Relaxed structures: Fm-3m CaF2(111) on P-3m1 MgAl2C2(10-11)

7 cells of CaF2(111) on 4 of MgAl2C2(10-11), with [1-21] along [2-1-1-3]; the film is strained by +0.4% and −3.0% in the plane and +1.5% along its normal. The learned potential PET-MAD placed the film on the substrate, for up to three pairs of terminations. DFT then relaxed up to 6 Å on each side of the interface, with the rest of the substrate held and the rest of the film rigid, and the same atoms of each slab alone.

The interface (56 Al, 56 C, 42 Ca, 84 F and 28 Mg atoms), relaxed in r2SCAN+rVV10:
266
Lattice="1.6831 6.4559 0 -11.7818 6.4559 0 0 0 50.4" pbc="T T F"
Al -3.369 2.27 6.999
Al -0.003 2.27 6.999
Al -8.418 8.726 6.999
Al -5.052 8.726 6.999
C -5.051 3.175 7.439
C -1.684 3.175 7.439
C -10.1 9.631 7.439
C -6.734 9.631 7.439
Mg -6.73 5.127 7.575
Mg -3.364 5.127 7.575
Mg 0.002 5.127 7.575
Mg -8.413 11.582 7.575
C -0.002 0.401 7.813
C -8.417 6.857 7.813
C -5.051 6.857 7.813
C -1.685 6.857 7.813
Al -1.686 1.175 8.523
Al -10.101 7.631 8.523
Al -6.735 7.631 8.523
Al -3.369 7.631 8.523
Al -5.049 3.653 9.399
Al -1.683 3.653 9.399
Al -10.099 10.109 9.399
Al -6.733 10.109 9.399
C -6.732 4.504 10.079
C -3.366 4.504 10.079
C 0 4.504 10.079
C -8.415 10.96 10.079
Mg -8.417 6.33 10.284
Mg -5.051 6.33 10.284
Mg -1.684 6.33 10.284
Mg -10.1 12.786 10.284
C -1.683 1.69 10.456
C -10.098 8.146 10.456
C -6.732 8.146 10.456
C -3.366 8.146 10.456
Al -3.367 2.558 11.079
Al -0.001 2.558 11.079
Al -8.416 9.014 11.079
Al -5.05 9.014 11.079
Al -6.732 4.968 12.036
Al -3.366 4.968 12.036
Al 0 4.968 12.036
Al -8.415 11.424 12.036
C -8.415 5.821 12.693
C -5.049 5.821 12.693
C -1.683 5.821 12.693
C -10.099 12.277 12.693
Mg -1.683 1.19 12.859
Mg -10.099 7.646 12.859
Mg -6.732 7.646 12.859
Mg -3.366 7.646 12.859
C -3.366 3.015 13.024
C 0 3.015 13.024
C -8.415 9.471 13.024
C -5.049 9.471 13.024
Al -5.049 3.868 13.681
Al -1.683 3.869 13.681
Al -10.099 10.325 13.681
Al -6.732 10.325 13.681
Al -8.415 6.285 14.637
Al -5.049 6.285 14.637
Al -1.683 6.285 14.637
Al -10.099 12.741 14.637
C -10.099 7.138 15.294
C -6.732 7.138 15.294
C -3.366 7.138 15.294
C 0 7.138 15.294
Mg -3.366 2.507 15.46
Mg 0 2.507 15.46
Mg -8.415 8.963 15.46
Mg -5.049 8.963 15.46
C -5.049 4.332 15.625
C -1.683 4.332 15.625
C -10.099 10.788 15.625
C -6.732 10.788 15.625
Al -6.732 5.185 16.283
Al -3.366 5.185 16.283
Al 0 5.185 16.283
Al -8.415 11.641 16.283
Al -1.683 1.145 17.238
Al -10.099 7.601 17.238
Al -6.732 7.601 17.238
Al -3.366 7.601 17.238
C -3.366 1.998 17.895
C 0 1.998 17.895
C -8.415 8.454 17.895
C -5.049 8.454 17.895
Mg -5.049 3.823 18.061
Mg -1.683 3.823 18.061
Mg -10.099 10.279 18.061
Mg -6.732 10.279 18.061
C -10.099 5.648 18.226
C -6.732 5.648 18.226
C -3.366 5.648 18.226
C 0 5.648 18.226
Al 0.011 0.043 18.885
Al -8.416 6.52 18.895
Al -5.059 6.518 18.879
Al -1.684 6.496 18.875
Al -3.397 2.426 19.844
Al 0.029 2.448 19.833
Al -8.386 8.934 19.865
Al -5.071 8.913 19.871
C -1.702 3.277 20.424
C -5.062 3.293 20.531
C -10.079 9.797 20.471
Mg -3.408 5.101 20.576
Mg -0.009 5.1 20.621
C -6.714 9.804 20.565
Mg -6.726 5.172 20.657
Mg -8.382 11.648 20.689
C 0.047 0.533 20.817
C -1.708 6.942 20.825
C -5.079 6.95 20.842
C -8.396 6.997 20.858
Al -1.663 1.318 21.437
Al -3.408 7.754 21.531
Al -10.066 7.87 21.546
Al -6.733 7.824 21.613
Al -1.73 3.745 22.333
Al -10.12 10.354 22.395
Al -5.066 3.762 22.466
Al -6.726 10.346 22.518
C -0.064 4.659 22.94
Mg -1.601 6.247 23.106
C -3.349 4.406 23.202
Mg -11.754 6.474 23.23
C -8.429 11.203 23.161
C -6.673 4.55 23.324
C -1.639 1.725 23.387
Mg -8.299 6.417 23.528
C -3.415 8.077 23.544
C -10.159 8.447 23.483
Mg -4.778 6.124 23.56
C -6.85 8.354 23.583
Al -3.352 2.481 23.906
Al -0.093 2.856 23.911
Al -5.083 9.073 24
Al -8.519 9.347 23.995
F -0.541 3.596 25.563
F -4.317 5.627 25.722
F -7.968 6.283 25.684
F -3.201 1.946 25.811
F -8.72 9.751 25.843
F -5.107 9.09 25.876
F -11.365 7.119 26
Ca -6.327 4.835 26.42
Ca -9.93 5.527 26.507
Ca 0.045 6.736 26.504
Ca -3.55 7.589 26.514
Ca -2.671 3.998 26.551
Ca -7.179 8.296 26.604
Ca -10.75 9.142 26.804
F -1.979 6.02 27.192
F -4.741 3.342 27.339
F -10.417 11.374 27.311
F -5.7 6.882 27.413
F -6.675 10.532 27.351
F -1.182 2.26 27.535
F -9.216 7.67 27.505
F -2.651 3.942 28.907
F -6.285 4.784 28.934
F -9.924 5.61 28.917
F -0.017 6.582 28.938
F -3.558 7.541 28.868
F -7.201 8.444 28.984
F -10.805 9.326 29.049
Ca -4.747 3.262 29.706
Ca -5.684 6.901 29.747
Ca -6.662 10.579 29.73
Ca -1.151 2.296 29.788
Ca -2.076 6.013 29.761
Ca -9.284 7.775 29.801
Ca -10.282 11.501 29.753
F -1.547 8.157 30.547
F -5.107 9.038 30.544
F -0.587 4.438 30.568
F -4.164 5.38 30.555
F -7.781 6.256 30.567
F -11.402 7.178 30.567
F -8.741 9.956 30.575
F -1.127 2.322 32.119
F -4.734 3.244 32.119
F -2.089 6.011 32.119
F -5.695 6.934 32.119
F -9.302 7.856 32.119
F -6.657 10.623 32.119
F -10.264 11.545 32.119
Ca -0.567 4.46 32.926
Ca -4.173 5.383 32.926
Ca -7.78 6.305 32.926
Ca -11.387 7.227 32.926
Ca -1.529 8.149 32.926
Ca -5.135 9.072 32.926
Ca -8.742 9.994 32.926
F -2.652 3.833 33.733
F -6.259 4.755 33.733
F -9.866 5.677 33.733
F -0.007 6.599 33.733
F -3.614 7.522 33.733
F -7.221 8.444 33.733
F -10.827 9.366 33.733
F -0.566 4.474 35.299
F -4.172 5.396 35.299
F -7.779 6.319 35.299
F -11.386 7.241 35.299
F -1.528 8.163 35.299
F -5.134 9.086 35.299
F -8.741 10.008 35.299
Ca -2.651 3.845 36.106
Ca -6.257 4.768 36.106
Ca -9.864 5.69 36.106
Ca -0.006 6.612 36.106
Ca -3.612 7.535 36.106
Ca -7.219 8.457 36.106
Ca -10.826 9.379 36.106
F -1.129 2.295 36.913
F -4.736 3.218 36.913
F -2.091 5.984 36.913
F -5.698 6.907 36.913
F -9.305 7.829 36.913
F -6.66 10.596 36.913
F -10.266 11.518 36.913
F -2.649 3.871 38.478
F -6.256 4.793 38.478
F -9.863 5.716 38.478
F -0.004 6.638 38.478
F -3.611 7.56 38.478
F -7.218 8.483 38.478
F -10.824 9.405 38.478
Ca -1.129 2.325 39.291
Ca -4.736 3.247 39.291
Ca -2.091 6.014 39.291
Ca -5.698 6.936 39.291
Ca -9.304 7.858 39.291
Ca -6.659 10.625 39.291
Ca -10.266 11.547 39.291
F -0.567 4.468 40.097
F -4.173 5.39 40.097
F -7.78 6.313 40.097
F -11.387 7.235 40.097
F -1.528 8.157 40.097
F -5.135 9.08 40.097
F -8.742 10.002 40.097
F -1.12 2.359 41.638
F -4.726 3.281 41.638
F -2.082 6.048 41.638
F -5.688 6.971 41.638
F -9.295 7.893 41.638
F -6.65 10.66 41.638
F -10.257 11.582 41.638
Ca -0.56 4.499 42.452
Ca -4.167 5.421 42.452
Ca -7.774 6.343 42.452
Ca -11.38 7.265 42.452
Ca -1.522 8.188 42.452
Ca -5.129 9.11 42.452
Ca -8.736 10.032 42.452
F -2.643 3.891 43.287
F -6.249 4.813 43.287
F -9.856 5.735 43.287
F 0.002 6.657 43.287
F -3.604 7.58 43.287
F -7.211 8.502 43.287
F -10.818 9.424 43.287

The strained slab of Fm-3m CaF2(111) alone (42 Ca and 84 F atoms), relaxed in r2SCAN+rVV10:
126
Lattice="1.6831 6.4559 0 -11.7818 6.4559 0 0 0 30.72" pbc="T T F"
F -0.583 4.405 6.614
F -4.189 5.327 6.613
F -7.796 6.249 6.614
F -11.403 7.171 6.613
F -1.544 8.094 6.614
F -5.151 9.016 6.614
F -8.758 9.938 6.614
Ca -2.666 3.792 7.436
Ca -6.272 4.715 7.436
Ca -9.879 5.637 7.437
Ca -0.021 6.559 7.436
Ca -3.628 7.481 7.436
Ca -7.234 8.403 7.437
Ca -10.841 9.326 7.436
F -1.144 2.244 8.247
F -4.751 3.166 8.247
F -2.106 5.933 8.247
F -5.712 6.855 8.247
F -9.319 7.777 8.247
F -6.674 10.544 8.247
F -10.281 11.466 8.247
F -2.664 3.822 9.788
F -6.271 4.744 9.788
F -9.877 5.666 9.788
F -0.019 6.589 9.788
F -3.626 7.511 9.788
F -7.232 8.433 9.788
F -10.839 9.356 9.788
Ca -1.142 2.276 10.598
Ca -4.749 3.199 10.598
Ca -2.104 5.965 10.598
Ca -5.711 6.888 10.598
Ca -9.318 7.81 10.598
Ca -6.673 10.577 10.598
Ca -10.279 11.499 10.598
F -0.582 4.419 11.403
F -4.189 5.342 11.403
F -7.796 6.264 11.403
F -11.402 7.186 11.403
F -1.544 8.108 11.403
F -5.151 9.03 11.403
F -8.757 9.953 11.403
F -1.141 2.31 12.964
F -4.748 3.232 12.964
F -2.103 5.999 12.964
F -5.71 6.921 12.964
F -9.316 7.843 12.964
F -6.671 10.61 12.964
F -10.278 11.532 12.964
Ca -0.581 4.448 13.771
Ca -4.188 5.37 13.771
Ca -7.794 6.292 13.771
Ca -11.401 7.214 13.771
Ca -1.543 8.137 13.771
Ca -5.149 9.059 13.771
Ca -8.756 9.981 13.771
F -2.666 3.82 14.578
F -6.273 4.742 14.578
F -9.88 5.664 14.578
F -0.022 6.587 14.578
F -3.628 7.509 14.578
F -7.235 8.431 14.578
F -10.841 9.354 14.578
F -0.58 4.462 16.143
F -4.187 5.384 16.143
F -7.793 6.306 16.143
F -11.4 7.228 16.143
F -1.542 8.151 16.143
F -5.148 9.073 16.143
F -8.755 9.995 16.143
Ca -2.665 3.833 16.951
Ca -6.271 4.755 16.951
Ca -9.878 5.677 16.951
Ca -0.02 6.6 16.951
Ca -3.627 7.522 16.951
Ca -7.233 8.444 16.951
Ca -10.84 9.366 16.951
F -1.144 2.283 17.758
F -4.75 3.205 17.758
F -2.105 5.972 17.758
F -5.712 6.894 17.758
F -9.319 7.816 17.758
F -6.674 10.583 17.758
F -10.28 11.505 17.758
F -2.663 3.859 19.323
F -6.27 4.781 19.323
F -9.877 5.703 19.323
F -0.019 6.626 19.323
F -3.625 7.548 19.323
F -7.232 8.47 19.323
F -10.838 9.392 19.323
Ca -1.143 2.312 20.136
Ca -4.75 3.234 20.136
Ca -2.105 6.001 20.136
Ca -5.712 6.923 20.136
Ca -9.318 7.846 20.136
Ca -6.673 10.613 20.136
Ca -10.28 11.535 20.136
F -0.581 4.456 20.942
F -4.187 5.378 20.942
F -7.794 6.3 20.942
F -11.401 7.222 20.942
F -1.543 8.145 20.942
F -5.149 9.067 20.942
F -8.756 9.989 20.942
F -1.134 2.346 22.483
F -4.741 3.269 22.483
F -2.096 6.036 22.483
F -5.702 6.958 22.483
F -9.309 7.88 22.483
F -6.664 10.647 22.483
F -10.271 11.569 22.483
Ca -0.575 4.486 23.296
Ca -4.181 5.408 23.296
Ca -7.788 6.331 23.296
Ca -11.395 7.253 23.296
Ca -1.536 8.175 23.296
Ca -5.143 9.097 23.296
Ca -8.75 10.02 23.296
F -2.657 3.878 24.131
F -6.263 4.8 24.131
F -9.87 5.723 24.131
F -0.012 6.645 24.131
F -3.619 7.567 24.131
F -7.225 8.489 24.131
F -10.832 9.412 24.131
